Relaxed surfaces of Zn4GaIn3Te4As4 (P1)

Miller indices refer to the conventional cell with roughly a = 8.5 Å, b = 8.5 Å, c = 7.4 Å, alpha = 90.0°, beta = 125.5°, gamma = 90.0°. A slab's termination, or an adsorbate's site, needn't be the most stable one. Unless it was free, the lattice is the bulk crystal's, which may come from another functional.

A (010) slab (8 As, 2 Ga, 6 In, 8 Te and 8 Zn atoms), relaxed in r2SCAN+rVV10 with the first 14 atoms held:
32
Lattice="7.3758 0 0 -2.4387 6.966 0 0 0 29.5465" pbc="T T F"
Te 3.697 2.68 11.514
In 1.143 6.793 11.687
In 4.825 6.788 13.475
Te 0.028 2.656 13.592
Zn 2.551 3.57 13.84
As 2.393 5.991 13.811
Zn 3.782 0.103 15.706
As 3.587 2.522 15.793
Te -1.153 6.135 15.858
In 6.063 3.308 16.019
Ga 2.389 3.3 17.774
Te 2.556 6.008 17.856
Zn 0.11 0.091 18.059
As 0.093 2.515 18.055
Te -1.306 6.172 7.024
As 3.454 2.673 7.138
Zn 3.328 0.371 7.768
In 5.789 3.518 7.877
Ga 2.369 3.329 9.2
Te 2.547 6.035 9.321
Zn 0.169 0.045 9.365
As 0.099 2.489 9.531
As -1.293 5.975 11.345
Zn -1.119 3.56 11.366
As -1.222 5.915 19.905
Te 3.764 2.661 19.994
Zn -0.998 3.493 20.01
In 1.186 6.787 20.302
Zn 2.168 3.848 21.724
In 4.585 6.935 21.662
Te -0.069 2.673 22.368
As 2.322 6.087 22.552

A (010) slab (8 As, 2 Ga, 6 In, 8 Te and 8 Zn atoms), relaxed in r2SCAN+rVV10 with the first 16 atoms held:
32
Lattice="7.3758 0 0 -2.4387 6.966 0 0 0 29.5823" pbc="T T F"
Zn 3.759 0.124 11.523
As 3.564 2.543 11.61
Te -1.176 6.156 11.675
In 6.039 3.329 11.836
Ga 2.366 3.321 13.59
Te 2.533 6.028 13.672
Zn 0.086 0.112 13.876
As 0.069 2.536 13.871
Zn -1.129 3.569 15.706
As -1.286 5.972 15.731
Te 3.697 2.68 15.867
In 1.143 6.793 16.04
In 4.825 6.788 17.828
Te 0.028 2.656 17.946
Zn 2.551 3.57 18.193
As 2.393 5.991 18.164
As -1.399 6.144 6.949
Te 3.552 2.731 7.231
Zn 5.806 3.906 7.756
In 3.291 0.009 7.888
In 4.831 6.829 9.197
Te 0.037 2.695 9.424
Zn 2.607 3.544 9.591
As 2.426 5.977 9.656
As 3.628 2.46 20.097
Zn 3.852 0.021 20.158
Te -1.134 6.134 20.207
In 6.072 3.319 20.434
Ga 2.109 3.455 21.673
Zn 7.066 0.363 21.873
Te 2.428 5.991 22.421
As 0.021 2.641 22.584

A (20-1) slab (12 As, 3 Ga, 9 In, 12 Te and 12 Zn atoms), relaxed in r2SCAN+rVV10 with the first 16 atoms held:
48
Lattice="8.5365 0 0 -0.044 12.0353 0 0 0 25.3553" pbc="T T F"
Zn 1.166 6.014 11.439
Zn 5.505 0 11.46
Te 7.507 4.513 11.511
Te 3.141 10.578 11.523
As 3.027 4.511 11.723
As 7.42 10.591 11.714
In 5.119 6.022 11.789
Ga 0.859 12.026 11.772
Zn 3.009 2.991 13.592
Zn 7.34 9.032 13.573
As 1.179 1.41 13.741
Te 5.253 1.528 13.666
Te 0.958 7.436 13.737
As 5.45 7.545 13.847
In 7.674 3.008 13.909
In 3.321 9.021 13.916
As 3.083 10.31 6.994
As 7.537 4.421 7.132
Te 7.456 10.436 7.097
Te 3.128 4.529 7.226
Zn 5.542 5.529 7.829
Zn 1.217 11.519 7.781
In 5.02 11.708 7.867
Ga 0.811 5.709 7.987
Zn 2.992 9.123 9.108
Zn 7.359 3.089 9.152
Te 5.213 7.593 9.428
Te 0.967 1.437 9.516
As 1.183 7.517 9.527
As 5.495 1.555 9.57
In 3.345 3.017 9.616
In 7.634 9.077 9.58
Te 3.192 4.611 15.731
Zn 1.22 0.093 15.791
Zn 5.478 6.122 15.819
Te 7.517 10.561 15.791
As 7.418 4.614 15.956
As 3.019 10.55 16.013
In 5.177 0.026 16.148
Ga 0.894 5.99 16.053
Zn 2.961 8.638 17.433
Zn 7.3 2.767 17.461
In 7.58 8.436 17.599
In 3.339 2.587 17.652
Te 0.919 1.378 18.137
As 1.191 7.173 18.162
Te 5.138 7.334 18.204
As 5.505 1.432 18.35

A (11-1) slab (8 As, 2 Ga, 6 In, 8 Te and 8 Zn atoms), relaxed in r2SCAN+rVV10 with the first 13 atoms held:
32
Lattice="7.3805 0 0 -2.4644 11.025 0 0 0 24.3749" pbc="T T F"
Te 1.182 0.201 10.401
Te 3.608 5.796 10.42
In 0.104 2.744 11.054
Ga 2.563 8.22 11.052
Te 4.856 1.978 11.807
Te 0.063 7.491 11.815
Zn 3.612 4.211 12.612
Zn -1.339 9.657 12.56
As 3.694 9.201 12.982
As 1.292 3.783 13.096
Zn 4.827 0.088 13.728
Zn -0.105 5.626 13.774
As 0.025 10.723 14.25
As 3.585 2.38 7.311
As -1.333 7.906 7.288
Zn 5.668 3.188 7.88
Zn 0.747 8.666 7.928
Zn 2.571 4.101 8.622
Zn 5.006 9.577 8.621
As 0.141 4.195 8.851
As 2.591 9.587 9.013
In 3.81 0.862 9.442
In -1.122 6.436 9.46
As 4.948 5.282 14.305
In 1.244 1.92 14.964
In 3.597 7.461 15.001
Ga 4.569 3.435 15.769
Te 6.01 1.275 15.853
Te 1.093 6.597 15.981
In -0.43 8.897 15.976
Te 2.511 3.067 17.183
Te 4.625 8.637 17.312

A (-111) slab (8 As, 2 Ga, 6 In, 8 Te and 8 Zn atoms), relaxed in r2SCAN+rVV10 with the first 14 atoms held:
32
Lattice="7.3805 0 0 2.4099 11.0054 0 0 0 24.3756" pbc="T T F"
Te 4.856 3.105 10.348
Te 2.5 8.615 10.349
In 8.7 6.11 11.022
In 3.797 0.56 11.065
Te 6.045 6.908 11.728
Te 1.182 1.37 11.806
Zn 4.827 4.606 12.586
Zn 2.332 10.159 12.57
As 2.49 5.039 13.072
As 7.42 10.658 13.176
Zn 6.049 8.737 13.722
Zn 1.125 3.169 13.777
As 3.729 9.125 14.238
As 6.158 3.491 14.309
As 7.286 0.867 7.274
As 4.788 6.631 7.461
Zn 1.957 0.009 7.91
Zn 6.871 5.755 7.939
Zn 3.77 4.818 8.624
Zn 8.645 10.182 8.584
As 1.346 4.659 8.808
As 6.222 10.019 8.931
In 7.486 2.402 9.396
Ga 5.019 7.941 9.5
Ga 4.952 1.409 14.936
In 2.45 6.91 14.968
Te 2.562 2.196 15.84
Te 7.266 7.687 15.874
In 3.31 11 15.914
In 5.729 5.388 15.983
Te 5.946 0.49 17.175
Te 3.481 5.908 17.369
